Relaxed structures: I41/amd Sn(100) on Pm-3m AuZn(110)

3 cells of Sn(100) on 4 of AuZn(110), with [001] along [001]; the film is strained by +1.4% and −1.4% in the plane and −0.2% along its normal. The learned potential PET-MAD placed the film on the substrate, for up to three pairs of terminations. DFT then relaxed up to 6 Å on each side of the interface, with the rest of the substrate held and the rest of the film rigid, and the same atoms of each slab alone.

The interface (Au24Sn24Zn24), relaxed in r2SCAN+rVV10:
72
Lattice="3.1399 0 0 0 17.7617 0 0 0 35.84" pbc="T T F"
Zn 1.567 4.438 6.833
Zn 1.567 8.879 6.833
Zn 1.567 13.319 6.833
Zn 1.567 17.76 6.833
Au 3.136 2.216 6.923
Au 3.136 6.657 6.923
Au 3.136 11.097 6.923
Au 3.136 15.538 6.923
Zn 1.567 2.22 9.105
Au 3.139 4.438 9.139
Zn 1.567 6.661 9.105
Au 3.139 8.879 9.139
Zn 1.567 11.101 9.105
Au 3.139 13.319 9.139
Zn 1.567 15.542 9.105
Au 3.139 17.759 9.139
Zn 1.57 0 11.323
Au 0 2.22 11.323
Zn 1.57 4.44 11.323
Au 0 6.661 11.323
Zn 1.57 8.881 11.323
Au 0 11.101 11.323
Zn 1.57 13.321 11.323
Au 0 15.541 11.323
Au 0.009 0.016 13.509
Zn 1.579 2.246 13.526
Zn 1.56 6.673 13.543
Au 3.132 8.897 13.508
Zn 1.562 11.127 13.526
Zn 1.58 15.553 13.544
Au 3.139 4.461 13.564
Au 0.003 13.343 13.564
Zn 1.594 0.019 15.713
Au 0.022 2.246 15.717
Au 3.116 6.677 15.747
Zn 1.545 8.9 15.711
Au 3.119 11.126 15.716
Au 0.024 15.559 15.749
Zn 1.567 4.464 15.842
Zn 1.575 13.345 15.841
Au 0.049 0.052 17.895
Zn 1.594 2.281 17.903
Zn 1.541 6.698 17.93
Au 3.086 8.933 17.894
Zn 1.548 11.163 17.903
Zn 1.6 15.58 17.931
Au 3.134 4.484 18.074
Au 0.009 13.364 18.072
Sn 1.493 0.113 20.381
Sn 1.642 8.992 20.379
Sn 1.999 3.136 20.596
Sn 1.157 5.964 20.629
Sn 1.111 12.011 20.595
Sn 1.937 14.842 20.632
Sn 0.201 0.101 23.428
Sn 2.879 8.982 23.424
Sn 2.983 3.062 23.461
Sn 0.104 6.024 23.46
Sn 0.126 11.94 23.461
Sn 3.004 14.902 23.458
Sn 1.388 0.105 26.309
Sn 1.729 3.064 26.308
Sn 1.388 6.026 26.309
Sn 1.729 8.985 26.308
Sn 1.388 11.946 26.309
Sn 1.729 14.905 26.308
Sn 0.001 0.114 29.051
Sn 3.082 3.071 29.055
Sn 0.001 6.034 29.051
Sn 3.082 8.991 29.055
Sn 0.001 11.955 29.051
Sn 3.082 14.912 29.055

The strained slab of I41/amd Sn(100) alone (Sn24), relaxed in r2SCAN+rVV10:
24
Lattice="3.1399 0 0 0 17.7617 0 0 0 21.6" pbc="T T F"
Sn 1.546 0.123 6.609
Sn 1.532 3.083 6.61
Sn 1.547 6.043 6.609
Sn 1.534 9.004 6.609
Sn 1.541 11.963 6.608
Sn 1.533 14.924 6.609
Sn 0.112 0.117 9.319
Sn 2.964 3.078 9.321
Sn 0.112 6.038 9.319
Sn 2.963 8.998 9.32
Sn 0.117 11.958 9.319
Sn 2.962 14.918 9.32
Sn 1.376 0.116 12.27
Sn 1.718 3.075 12.268
Sn 1.376 6.036 12.27
Sn 1.718 8.995 12.268
Sn 1.376 11.957 12.27
Sn 1.718 14.916 12.268
Sn 3.129 0.124 15.012
Sn 3.071 3.081 15.016
Sn 3.129 6.045 15.012
Sn 3.071 9.002 15.016
Sn 3.129 11.966 15.012
Sn 3.071 14.922 15.016
